Relaxed structures from a DFT study of the reaction P2(g) → P2* (adsorption of a growth species) on clean Si(001)-2×1, with its top layer of Ge

They can include metastable forms and reference structures, such as a clean host or a free molecule. Learned potentials proposed many of the starting structures, and made any amorphous part.

A slab (Ge16H32P2Si96), relaxed in r2SCAN+rVV10 with the first 64 atoms held:
146
Lattice="15.3748 0 0 0 15.3748 0 0 0 25" pbc="T T F"
H 1.922 0.789 6
H 5.766 0.789 6
H 9.609 0.789 6
H 13.453 0.789 6
H 1.922 3.055 6
H 5.766 3.055 6
H 9.609 3.055 6
H 13.453 3.055 6
H 1.922 4.633 6
H 5.766 4.633 6
H 9.609 4.633 6
H 13.453 4.633 6
H 1.922 6.899 6
H 5.766 6.899 6
H 9.609 6.899 6
H 13.453 6.899 6
H 1.922 8.476 6
H 5.766 8.476 6
H 9.609 8.476 6
H 13.453 8.476 6
H 1.922 10.742 6
H 5.766 10.742 6
H 9.609 10.742 6
H 13.453 10.742 6
H 1.922 12.32 6
H 5.766 12.32 6
H 9.609 12.32 6
H 13.453 12.32 6
H 1.922 14.586 6
H 5.766 14.586 6
H 9.609 14.586 6
H 13.453 14.586 6
Si 1.922 1.922 6.968
Si 5.766 1.922 6.968
Si 9.609 1.922 6.968
Si 13.453 1.922 6.968
Si 1.922 5.766 6.968
Si 5.766 5.766 6.968
Si 9.609 5.766 6.968
Si 13.453 5.766 6.968
Si 1.922 9.609 6.968
Si 5.766 9.609 6.968
Si 9.609 9.609 6.968
Si 13.453 9.609 6.968
Si 1.922 13.453 6.968
Si 5.766 13.453 6.968
Si 9.609 13.453 6.968
Si 13.453 13.453 6.968
Si 0 1.922 8.327
Si 3.844 1.922 8.327
Si 7.687 1.922 8.327
Si 11.531 1.922 8.327
Si 0 5.766 8.327
Si 3.844 5.766 8.327
Si 7.687 5.766 8.327
Si 11.531 5.766 8.327
Si 0 9.609 8.327
Si 3.844 9.609 8.327
Si 7.687 9.609 8.327
Si 11.531 9.609 8.327
Si 0 13.453 8.327
Si 3.844 13.453 8.327
Si 7.687 13.453 8.327
Si 11.531 13.453 8.327
Si 3.89 0.001 9.687
Si 7.674 0 9.684
Si 11.569 0.002 9.693
Si 15.349 0.002 9.693
Si 3.855 3.837 9.682
Si 7.642 3.833 9.678
Si 11.551 3.832 9.674
Si 15.33 3.836 9.68
Si 3.888 7.695 9.68
Si 7.667 7.699 9.674
Si 11.576 7.697 9.678
Si 15.364 7.694 9.682
Si 3.87 11.529 9.693
Si 7.65 11.529 9.693
Si 11.545 11.531 9.684
Si 15.329 11.53 9.687
Si 9.596 3.8 10.945
Si 9.622 7.729 10.945
Si 1.938 -0.001 10.966
Si 9.619 0.012 10.982
Si 1.9 3.841 10.967
Si 1.944 7.69 10.967
Si 1.906 11.532 10.966
Si 9.6 11.518 10.982
Si 13.46 0.007 11.139
Si 5.743 3.829 11.107
Si 13.437 3.817 11.108
Si 5.781 7.714 11.109
Si 13.475 7.702 11.107
Si 5.759 11.524 11.139
Si 13.428 11.534 11.119
Si 5.791 15.372 11.12
Si 9.609 5.765 12.174
Si 1.913 1.92 12.304
Si 1.921 5.765 12.301
Si 1.93 9.611 12.305
Si 1.923 13.453 12.304
Si 9.61 13.452 12.299
Si 9.627 1.919 12.354
Si 9.592 9.611 12.353
Si 5.749 1.917 12.526
Si 5.713 5.771 12.455
Si 13.505 5.76 12.455
Si 13.469 9.614 12.526
Si 13.449 13.449 12.525
Si 5.77 13.457 12.525
Si 13.424 1.921 12.561
Si 5.795 9.61 12.561
Si 11.456 5.747 13.582
Si 7.761 5.785 13.583
Si 3.757 1.788 13.801
Si 7.743 1.927 13.833
Si 0.067 2.053 13.802
Si 0.078 5.634 13.795
Si 3.765 5.897 13.795
Si 3.777 9.478 13.802
Si 11.474 9.605 13.832
Si 0.086 9.743 13.8
Si 0.075 13.323 13.798
Si 7.772 13.324 13.801
Si 3.77 13.582 13.798
Si 11.449 13.582 13.801
Si 11.424 1.792 13.879
Si 7.795 9.74 13.879
Ge 0.931 0.002 14.61
Ge 2.907 3.845 14.607
Ge 0.937 7.686 14.606
Ge 2.914 11.529 14.611
Ge 10.523 11.591 14.687
Ge 8.698 15.316 14.686
Ge 10.868 3.901 14.89
Ge 8.392 3.956 14.892
Ge 8.352 7.631 14.89
Ge 10.829 7.576 14.893
Ge 0.524 3.845 15.416
Ge 3.32 7.686 15.416
Ge 0.531 11.535 15.416
Ge 3.313 15.371 15.416
Ge 8.144 11.562 15.47
Ge 11.076 15.345 15.47
P 9.62 4.658 16.827
P 9.598 6.873 16.828

A slab (Ge16H32P2Si96), relaxed in r2SCAN+rVV10 with the first 64 atoms held:
146
Lattice="15.3748 0 0 0 15.3748 0 0 0 25" pbc="T T F"
H 1.922 0.789 6
H 5.766 0.789 6
H 9.609 0.789 6
H 13.453 0.789 6
H 1.922 3.055 6
H 5.766 3.055 6
H 9.609 3.055 6
H 13.453 3.055 6
H 1.922 4.633 6
H 5.766 4.633 6
H 9.609 4.633 6
H 13.453 4.633 6
H 1.922 6.899 6
H 5.766 6.899 6
H 9.609 6.899 6
H 13.453 6.899 6
H 1.922 8.476 6
H 5.766 8.476 6
H 9.609 8.476 6
H 13.453 8.476 6
H 1.922 10.742 6
H 5.766 10.742 6
H 9.609 10.742 6
H 13.453 10.742 6
H 1.922 12.32 6
H 5.766 12.32 6
H 9.609 12.32 6
H 13.453 12.32 6
H 1.922 14.586 6
H 5.766 14.586 6
H 9.609 14.586 6
H 13.453 14.586 6
Si 1.922 1.922 6.968
Si 5.766 1.922 6.968
Si 9.609 1.922 6.968
Si 13.453 1.922 6.968
Si 1.922 5.766 6.968
Si 5.766 5.766 6.968
Si 9.609 5.766 6.968
Si 13.453 5.766 6.968
Si 1.922 9.609 6.968
Si 5.766 9.609 6.968
Si 9.609 9.609 6.968
Si 13.453 9.609 6.968
Si 1.922 13.453 6.968
Si 5.766 13.453 6.968
Si 9.609 13.453 6.968
Si 13.453 13.453 6.968
Si 0 1.922 8.327
Si 3.844 1.922 8.327
Si 7.687 1.922 8.327
Si 11.531 1.922 8.327
Si 0 5.766 8.327
Si 3.844 5.766 8.327
Si 7.687 5.766 8.327
Si 11.531 5.766 8.327
Si 0 9.609 8.327
Si 3.844 9.609 8.327
Si 7.687 9.609 8.327
Si 11.531 9.609 8.327
Si 0 13.453 8.327
Si 3.844 13.453 8.327
Si 7.687 13.453 8.327
Si 11.531 13.453 8.327
Si 3.86 0.002 9.692
Si 7.638 0.001 9.693
Si 11.53 0.001 9.694
Si 15.318 0.001 9.687
Si 3.89 3.837 9.676
Si 7.679 3.843 9.685
Si 11.592 3.836 9.676
Si 15.367 3.842 9.683
Si 3.855 7.691 9.678
Si 7.644 7.689 9.68
Si 11.564 7.697 9.667
Si 15.329 7.688 9.684
Si 3.888 11.531 9.683
Si 7.668 11.527 9.686
Si 11.57 11.527 9.692
Si 15.355 11.532 9.683
Si 9.614 7.695 10.933
Si 1.895 0.002 10.965
Si 9.576 0.018 10.995
Si 1.949 3.841 10.965
Si 9.65 3.814 10.953
Si 1.903 7.685 10.966
Si 1.937 11.534 10.963
Si 9.618 11.525 10.984
Si 5.746 0.013 11.135
Si 13.419 0.005 11.123
Si 5.779 3.82 11.103
Si 13.485 3.834 11.113
Si 5.741 7.693 11.103
Si 13.434 7.688 11.117
Si 5.783 11.54 11.118
Si 13.47 11.537 11.121
Si 9.667 5.77 12.22
Si 1.915 1.922 12.306
Si 9.564 1.935 12.35
Si 1.934 5.764 12.304
Si 1.911 9.611 12.296
Si 9.586 9.58 12.318
Si 9.599 13.45 12.315
Si 1.914 13.454 12.301
Si 13.431 1.924 12.526
Si 5.734 5.756 12.458
Si 13.47 5.758 12.499
Si 5.73 9.613 12.506
Si 13.453 9.612 12.513
Si 5.757 13.457 12.521
Si 13.442 13.457 12.52
Si 5.785 1.93 12.551
Si 7.795 5.733 13.567
Si 0.061 1.792 13.794
Si 3.769 2.055 13.794
Si 11.434 2.078 13.812
Si 3.783 5.629 13.802
Si 11.48 5.574 13.764
Si 0.082 5.884 13.787
Si 0.07 9.479 13.796
Si 7.71 9.562 13.806
Si 3.749 9.743 13.795
Si 11.453 9.758 13.795
Si 3.76 13.329 13.795
Si 11.446 13.349 13.804
Si 0.065 13.583 13.794
Si 7.744 13.612 13.811
Si 7.767 1.893 13.873
Ge 2.903 0.008 14.606
Ge 10.569 0.029 14.614
Ge 0.938 3.835 14.61
Ge 10.743 7.65 14.575
Ge 2.913 7.68 14.602
Ge 0.927 11.533 14.605
Ge 8.63 11.586 14.647
Ge 8.398 3.944 14.993
Ge 8.277 7.55 15
Ge 0.519 0.001 15.407
Ge 8.196 0.032 15.414
Ge 3.326 3.84 15.418
Ge 10.965 3.862 15.434
Ge 0.527 7.678 15.403
Ge 3.31 11.536 15.412
Ge 11.018 11.546 15.421
P 7.416 4.733 17.014
P 7.456 6.753 17.097

A slab (Ge16H32P2Si96), relaxed in r2SCAN+rVV10 with the first 64 atoms held:
146
Lattice="15.3748 0 0 0 15.3748 0 0 0 25" pbc="T T F"
H 1.922 0.789 6
H 5.766 0.789 6
H 9.609 0.789 6
H 13.453 0.789 6
H 1.922 3.055 6
H 5.766 3.055 6
H 9.609 3.055 6
H 13.453 3.055 6
H 1.922 4.633 6
H 5.766 4.633 6
H 9.609 4.633 6
H 13.453 4.633 6
H 1.922 6.899 6
H 5.766 6.899 6
H 9.609 6.899 6
H 13.453 6.899 6
H 1.922 8.476 6
H 5.766 8.476 6
H 9.609 8.476 6
H 13.453 8.476 6
H 1.922 10.742 6
H 5.766 10.742 6
H 9.609 10.742 6
H 13.453 10.742 6
H 1.922 12.32 6
H 5.766 12.32 6
H 9.609 12.32 6
H 13.453 12.32 6
H 1.922 14.586 6
H 5.766 14.586 6
H 9.609 14.586 6
H 13.453 14.586 6
Si 1.922 1.922 6.968
Si 5.766 1.922 6.968
Si 9.609 1.922 6.968
Si 13.453 1.922 6.968
Si 1.922 5.766 6.968
Si 5.766 5.766 6.968
Si 9.609 5.766 6.968
Si 13.453 5.766 6.968
Si 1.922 9.609 6.968
Si 5.766 9.609 6.968
Si 9.609 9.609 6.968
Si 13.453 9.609 6.968
Si 1.922 13.453 6.968
Si 5.766 13.453 6.968
Si 9.609 13.453 6.968
Si 13.453 13.453 6.968
Si 0 1.922 8.327
Si 3.844 1.922 8.327
Si 7.687 1.922 8.327
Si 11.531 1.922 8.327
Si 0 5.766 8.327
Si 3.844 5.766 8.327
Si 7.687 5.766 8.327
Si 11.531 5.766 8.327
Si 0 9.609 8.327
Si 3.844 9.609 8.327
Si 7.687 9.609 8.327
Si 11.531 9.609 8.327
Si 0 13.453 8.327
Si 3.844 13.453 8.327
Si 7.687 13.453 8.327
Si 11.531 13.453 8.327
Si 15.322 -0.001 9.691
Si 3.896 3.845 9.69
Si 15.346 3.846 9.695
Si 7.688 3.854 9.709
Si 11.558 3.854 9.714
Si 3.845 7.677 9.671
Si 7.625 7.671 9.664
Si 11.562 7.669 9.664
Si 15.338 7.675 9.669
Si -0.001 11.541 9.671
Si 3.881 11.543 9.669
Si 7.657 11.549 9.664
Si 11.594 11.547 9.664
Si 3.872 15.372 9.695
Si 7.66 15.364 9.714
Si 11.53 15.364 9.709
Si 9.589 7.612 10.9
Si 9.63 11.607 10.9
Si 1.904 0.004 10.964
Si 1.939 3.842 10.964
Si 1.899 7.685 10.964
Si 1.945 11.535 10.964
Si 13.422 0.001 11.134
Si 5.796 3.843 11.134
Si 9.623 3.887 11.054
Si 13.458 3.852 11.149
Si 13.453 7.649 11.088
Si 5.726 7.659 11.086
Si 5.766 11.569 11.088
Si 13.493 11.559 11.086
Si 9.595 15.332 11.055
Si 5.76 15.366 11.149
Si 9.61 9.61 12.015
Si 1.921 1.923 12.304
Si 9.609 1.922 12.338
Si 1.915 5.763 12.3
Si 1.922 9.61 12.297
Si 1.928 13.457 12.299
Si 9.621 5.837 12.444
Si 5.688 9.613 12.392
Si 13.53 9.605 12.392
Si 9.598 13.381 12.445
Si 5.772 1.923 12.537
Si 13.446 1.92 12.538
Si 5.754 5.769 12.535
Si 13.464 13.449 12.535
Si 13.429 5.772 12.565
Si 5.789 13.445 12.565
Si 7.768 9.626 13.404
Si 11.451 9.592 13.405
Si 0.075 1.792 13.801
Si 7.766 1.801 13.83
Si 3.767 2.05 13.801
Si 11.452 2.043 13.83
Si 3.755 5.632 13.796
Si 0.074 5.896 13.796
Si 0.07 9.479 13.782
Si 3.773 9.738 13.782
Si 3.769 13.32 13.796
Si 0.088 13.585 13.795
Si 11.467 5.744 13.946
Si 7.7 5.87 13.913
Si 11.519 13.347 13.914
Si 7.751 13.472 13.946
Ge 0.933 3.845 14.612
Ge 2.908 7.69 14.598
Ge 0.935 11.526 14.598
Ge 2.911 15.371 14.611
Ge 10.557 0.01 14.681
Ge 8.662 3.833 14.682
Ge 10.876 7.9 14.954
Ge 8.407 7.96 14.951
Ge 8.343 11.316 14.954
Ge 10.812 11.258 14.952
Ge 0.529 -0.001 15.414
Ge 3.314 3.842 15.415
Ge 11.031 3.848 15.443
Ge 0.525 7.693 15.405
Ge 3.319 11.524 15.406
Ge 8.188 15.369 15.44
P 8.494 9.615 16.788
P 10.725 9.601 16.788

A slab (Ge16H32P2Si96), relaxed in r2SCAN+rVV10 with the first 64 atoms held:
146
Lattice="15.3748 0 0 0 15.3748 0 0 0 25" pbc="T T F"
H 1.922 0.789 6
H 5.766 0.789 6
H 9.609 0.789 6
H 13.453 0.789 6
H 1.922 3.055 6
H 5.766 3.055 6
H 9.609 3.055 6
H 13.453 3.055 6
H 1.922 4.633 6
H 5.766 4.633 6
H 9.609 4.633 6
H 13.453 4.633 6
H 1.922 6.899 6
H 5.766 6.899 6
H 9.609 6.899 6
H 13.453 6.899 6
H 1.922 8.476 6
H 5.766 8.476 6
H 9.609 8.476 6
H 13.453 8.476 6
H 1.922 10.742 6
H 5.766 10.742 6
H 9.609 10.742 6
H 13.453 10.742 6
H 1.922 12.32 6
H 5.766 12.32 6
H 9.609 12.32 6
H 13.453 12.32 6
H 1.922 14.586 6
H 5.766 14.586 6
H 9.609 14.586 6
H 13.453 14.586 6
Si 1.922 1.922 6.968
Si 5.766 1.922 6.968
Si 9.609 1.922 6.968
Si 13.453 1.922 6.968
Si 1.922 5.766 6.968
Si 5.766 5.766 6.968
Si 9.609 5.766 6.968
Si 13.453 5.766 6.968
Si 1.922 9.609 6.968
Si 5.766 9.609 6.968
Si 9.609 9.609 6.968
Si 13.453 9.609 6.968
Si 1.922 13.453 6.968
Si 5.766 13.453 6.968
Si 9.609 13.453 6.968
Si 13.453 13.453 6.968
Si 0 1.922 8.327
Si 3.844 1.922 8.327
Si 7.687 1.922 8.327
Si 11.531 1.922 8.327
Si 0 5.766 8.327
Si 3.844 5.766 8.327
Si 7.687 5.766 8.327
Si 11.531 5.766 8.327
Si 0 9.609 8.327
Si 3.844 9.609 8.327
Si 7.687 9.609 8.327
Si 11.531 9.609 8.327
Si 0 13.453 8.327
Si 3.844 13.453 8.327
Si 7.687 13.453 8.327
Si 11.531 13.453 8.327
Si 3.889 0.003 9.68
Si 7.674 0.002 9.681
Si 11.578 0 9.686
Si 15.361 0.002 9.681
Si 3.86 3.844 9.687
Si 7.638 3.844 9.687
Si 11.543 3.844 9.686
Si 15.324 3.844 9.685
Si 3.889 7.685 9.68
Si 7.675 7.686 9.682
Si 11.578 7.687 9.686
Si 15.361 7.686 9.681
Si 3.858 11.531 9.684
Si 7.647 11.531 9.687
Si 11.548 11.531 9.685
Si 15.323 11.531 9.685
Si 1.943 0.001 10.963
Si 1.899 3.844 10.964
Si 9.587 3.843 10.971
Si 1.943 7.686 10.963
Si 9.627 7.691 10.969
Si 1.899 11.531 10.964
Si 9.595 11.531 10.974
Si 9.626 15.371 10.969
Si 5.785 0.011 11.107
Si 13.479 0.003 11.114
Si 5.745 3.843 11.125
Si 13.428 3.843 11.121
Si 5.785 7.676 11.107
Si 13.479 7.684 11.115
Si 5.748 11.531 11.114
Si 13.431 11.531 11.125
Si 1.923 1.922 12.3
Si 9.614 1.918 12.307
Si 1.922 5.765 12.301
Si 9.614 5.768 12.307
Si 1.92 9.608 12.298
Si 9.646 9.607 12.304
Si 1.921 13.454 12.299
Si 9.645 13.454 12.304
Si 5.768 1.92 12.521
Si 13.455 1.921 12.514
Si 5.769 5.767 12.522
Si 13.455 5.765 12.515
Si 5.74 9.597 12.493
Si 13.454 9.598 12.512
Si 5.74 13.465 12.494
Si 13.455 13.464 12.512
Si 7.744 9.617 13.746
Si 7.744 13.445 13.745
Si 3.77 1.794 13.794
Si 11.463 1.795 13.799
Si 0.075 2.048 13.793
Si 7.765 2.06 13.804
Si 0.075 5.635 13.794
Si 7.766 5.628 13.804
Si 3.77 5.896 13.795
Si 11.463 5.894 13.8
Si 3.763 9.478 13.794
Si 11.467 9.497 13.79
Si 0.072 9.735 13.787
Si 0.073 13.323 13.789
Si 3.763 13.588 13.795
Si 11.467 13.567 13.789
Ge 8.687 0.05 14.639
Ge 2.909 3.845 14.605
Ge 10.6 3.845 14.606
Ge 8.688 7.638 14.639
Ge 0.935 7.687 14.603
Ge 2.907 11.533 14.602
Ge 0.934 15.371 14.604
Ge 10.937 11.532 14.92
Ge 8.471 11.531 14.976
Ge 3.317 0.004 15.411
Ge 0.526 3.841 15.408
Ge 8.216 3.844 15.416
Ge 3.317 7.687 15.411
Ge 11.064 7.7 15.412
Ge 0.523 11.529 15.403
Ge 11.064 15.364 15.411
P 8.684 11.53 17.334
P 10.717 11.533 17.296

A slab (Ge16H32P2Si96), relaxed in r2SCAN+rVV10 with the first 64 atoms held:
146
Lattice="15.3748 0 0 0 15.3748 0 0 0 25" pbc="T T F"
H 1.922 0.789 6
H 5.766 0.789 6
H 9.609 0.789 6
H 13.453 0.789 6
H 1.922 3.055 6
H 5.766 3.055 6
H 9.609 3.055 6
H 13.453 3.055 6
H 1.922 4.633 6
H 5.766 4.633 6
H 9.609 4.633 6
H 13.453 4.633 6
H 1.922 6.899 6
H 5.766 6.899 6
H 9.609 6.899 6
H 13.453 6.899 6
H 1.922 8.476 6
H 5.766 8.476 6
H 9.609 8.476 6
H 13.453 8.476 6
H 1.922 10.742 6
H 5.766 10.742 6
H 9.609 10.742 6
H 13.453 10.742 6
H 1.922 12.32 6
H 5.766 12.32 6
H 9.609 12.32 6
H 13.453 12.32 6
H 1.922 14.586 6
H 5.766 14.586 6
H 9.609 14.586 6
H 13.453 14.586 6
Si 1.922 1.922 6.968
Si 5.766 1.922 6.968
Si 9.609 1.922 6.968
Si 13.453 1.922 6.968
Si 1.922 5.766 6.968
Si 5.766 5.766 6.968
Si 9.609 5.766 6.968
Si 13.453 5.766 6.968
Si 1.922 9.609 6.968
Si 5.766 9.609 6.968
Si 9.609 9.609 6.968
Si 13.453 9.609 6.968
Si 1.922 13.453 6.968
Si 5.766 13.453 6.968
Si 9.609 13.453 6.968
Si 13.453 13.453 6.968
Si 0 1.922 8.327
Si 3.844 1.922 8.327
Si 7.687 1.922 8.327
Si 11.531 1.922 8.327
Si 0 5.766 8.327
Si 3.844 5.766 8.327
Si 7.687 5.766 8.327
Si 11.531 5.766 8.327
Si 0 9.609 8.327
Si 3.844 9.609 8.327
Si 7.687 9.609 8.327
Si 11.531 9.609 8.327
Si 0 13.453 8.327
Si 3.844 13.453 8.327
Si 7.687 13.453 8.327
Si 11.531 13.453 8.327
Si 3.895 0 9.684
Si 7.675 0 9.685
Si 11.58 0 9.687
Si 15.359 0 9.687
Si 3.858 3.842 9.681
Si 7.64 3.843 9.686
Si 11.544 3.842 9.682
Si 15.33 3.841 9.68
Si 3.896 7.687 9.685
Si 7.671 7.687 9.685
Si 11.571 7.687 9.687
Si 15.361 7.687 9.684
Si 3.858 11.533 9.681
Si 7.64 11.532 9.686
Si 11.544 11.533 9.682
Si 15.33 11.534 9.68
Si 1.945 0 10.964
Si 9.632 -0.001 10.971
Si 1.901 3.843 10.963
Si 9.592 3.846 10.969
Si 1.945 7.688 10.963
Si 9.624 7.686 10.975
Si 1.902 11.533 10.963
Si 9.592 11.526 10.969
Si 5.791 0 11.12
Si 13.474 0 11.126
Si 5.74 3.841 11.114
Si 13.434 3.833 11.107
Si 5.788 7.688 11.125
Si 13.471 7.688 11.114
Si 5.74 11.534 11.114
Si 13.433 11.543 11.107
Si 1.921 1.922 12.3
Si 9.606 1.923 12.307
Si 1.923 5.765 12.299
Si 9.574 5.762 12.304
Si 1.924 9.611 12.298
Si 9.573 9.61 12.305
Si 9.606 13.448 12.306
Si 1.922 13.454 12.301
Si 5.764 1.922 12.514
Si 13.45 1.924 12.522
Si 5.765 5.755 12.512
Si 13.48 5.754 12.494
Si 5.765 9.621 12.512
Si 13.479 9.622 12.493
Si 5.764 13.453 12.515
Si 13.45 13.452 12.522
Si 11.476 5.775 13.745
Si 11.475 9.604 13.746
Si 3.769 1.795 13.793
Si 11.453 1.787 13.804
Si 0.074 2.049 13.794
Si 7.755 2.05 13.799
Si 0.081 5.63 13.795
Si 7.752 5.652 13.79
Si 3.772 5.894 13.788
Si 3.772 9.484 13.787
Si 0.081 9.741 13.793
Si 7.752 9.723 13.791
Si 0.074 13.321 13.795
Si 7.757 13.324 13.799
Si 3.77 13.583 13.794
Si 11.453 13.592 13.804
Ge 8.621 0 14.604
Ge 2.91 3.846 14.604
Ge 10.531 3.798 14.639
Ge 0.938 7.686 14.6
Ge 2.91 11.532 14.604
Ge 10.532 11.582 14.64
Ge 0.936 15.373 14.604
Ge 8.286 7.687 14.919
Ge 10.75 7.69 14.977
Ge 3.317 0.002 15.407
Ge 11.004 0.002 15.416
Ge 0.527 3.839 15.411
Ge 8.155 3.855 15.411
Ge 3.321 7.689 15.402
Ge 0.528 11.531 15.411
Ge 8.156 11.52 15.413
P 8.508 7.687 17.295
P 10.541 7.688 17.335

A slab (Ge16H32P2Si96), relaxed in r2SCAN+rVV10 with the first 64 atoms held:
146
Lattice="15.3748 0 0 0 15.3748 0 0 0 25" pbc="T T F"
H 1.922 0.789 6
H 5.766 0.789 6
H 9.609 0.789 6
H 13.453 0.789 6
H 1.922 3.055 6
H 5.766 3.055 6
H 9.609 3.055 6
H 13.453 3.055 6
H 1.922 4.633 6
H 5.766 4.633 6
H 9.609 4.633 6
H 13.453 4.633 6
H 1.922 6.899 6
H 5.766 6.899 6
H 9.609 6.899 6
H 13.453 6.899 6
H 1.922 8.476 6
H 5.766 8.476 6
H 9.609 8.476 6
H 13.453 8.476 6
H 1.922 10.742 6
H 5.766 10.742 6
H 9.609 10.742 6
H 13.453 10.742 6
H 1.922 12.32 6
H 5.766 12.32 6
H 9.609 12.32 6
H 13.453 12.32 6
H 1.922 14.586 6
H 5.766 14.586 6
H 9.609 14.586 6
H 13.453 14.586 6
Si 1.922 1.922 6.968
Si 5.766 1.922 6.968
Si 9.609 1.922 6.968
Si 13.453 1.922 6.968
Si 1.922 5.766 6.968
Si 5.766 5.766 6.968
Si 9.609 5.766 6.968
Si 13.453 5.766 6.968
Si 1.922 9.609 6.968
Si 5.766 9.609 6.968
Si 9.609 9.609 6.968
Si 13.453 9.609 6.968
Si 1.922 13.453 6.968
Si 5.766 13.453 6.968
Si 9.609 13.453 6.968
Si 13.453 13.453 6.968
Si 0 1.922 8.327
Si 3.844 1.922 8.327
Si 7.687 1.922 8.327
Si 11.531 1.922 8.327
Si 0 5.766 8.327
Si 3.844 5.766 8.327
Si 7.687 5.766 8.327
Si 11.531 5.766 8.327
Si 0 9.609 8.327
Si 3.844 9.609 8.327
Si 7.687 9.609 8.327
Si 11.531 9.609 8.327
Si 0 13.453 8.327
Si 3.844 13.453 8.327
Si 7.687 13.453 8.327
Si 11.531 13.453 8.327
Si 3.851 0 9.681
Si 7.633 0 9.685
Si 11.548 0 9.691
Si 15.326 0 9.685
Si 3.872 3.839 9.675
Si 7.675 3.843 9.68
Si 11.593 3.846 9.692
Si 15.36 3.844 9.687
Si 3.846 7.687 9.679
Si 7.635 7.687 9.679
Si 11.564 7.687 9.684
Si 15.331 7.687 9.689
Si 3.872 11.536 9.675
Si 7.675 11.532 9.68
Si 11.594 11.528 9.692
Si 15.361 11.531 9.687
Si 9.597 7.687 10.943
Si 1.899 0 10.967
Si 9.582 0.001 10.968
Si 9.638 3.841 10.963
Si 1.933 3.852 10.975
Si 1.9 7.688 10.976
Si 1.934 11.523 10.976
Si 9.638 11.535 10.963
Si 5.736 0 11.113
Si 13.434 -0.001 11.128
Si 5.775 3.82 11.082
Si 13.486 3.856 11.142
Si 5.736 7.687 11.099
Si 13.441 7.687 11.137
Si 13.486 11.518 11.142
Si 5.775 11.555 11.082
Si 1.92 1.922 12.299
Si 9.61 1.925 12.31
Si 1.937 5.768 12.311
Si 9.621 5.78 12.289
Si 1.936 9.607 12.311
Si 9.621 9.595 12.288
Si 1.92 13.454 12.3
Si 9.611 13.451 12.31
Si 5.7 5.735 12.45
Si 5.747 1.919 12.505
Si 13.473 1.924 12.527
Si 5.7 9.64 12.45
Si 13.473 13.45 12.526
Si 5.747 13.455 12.505
Si 13.497 5.781 12.557
Si 13.496 9.592 12.558
Si 7.698 5.77 13.675
Si 7.697 9.604 13.675
Si 0.091 1.798 13.812
Si 7.741 1.78 13.784
Si 11.467 2.045 13.794
Si 3.764 2.056 13.796
Si 11.462 5.638 13.806
Si 3.759 5.656 13.767
Si 0.132 5.929 13.849
Si 0.131 9.441 13.85
Si 3.759 9.72 13.768
Si 11.46 9.736 13.806
Si 3.765 13.321 13.796
Si 11.468 13.33 13.794
Si 0.091 13.573 13.812
Si 7.74 13.594 13.784
Ge 2.912 0.001 14.603
Ge 10.595 0 14.607
Ge 8.619 3.802 14.623
Ge 0.975 3.853 14.602
Ge 0.974 11.518 14.603
Ge 8.621 11.572 14.622
Ge 10.634 7.687 14.672
Ge 3.328 7.688 14.937
Ge 8.083 7.687 15.037
Ge 8.206 -0.001 15.399
Ge 11.006 3.837 15.414
Ge 3.357 3.864 15.389
Ge 3.356 11.512 15.389
Ge 11.007 11.537 15.414
Ge 0.535 15.373 15.419
Ge 0.732 7.685 15.489
P 4.724 7.686 16.906
P 6.725 7.679 17.058
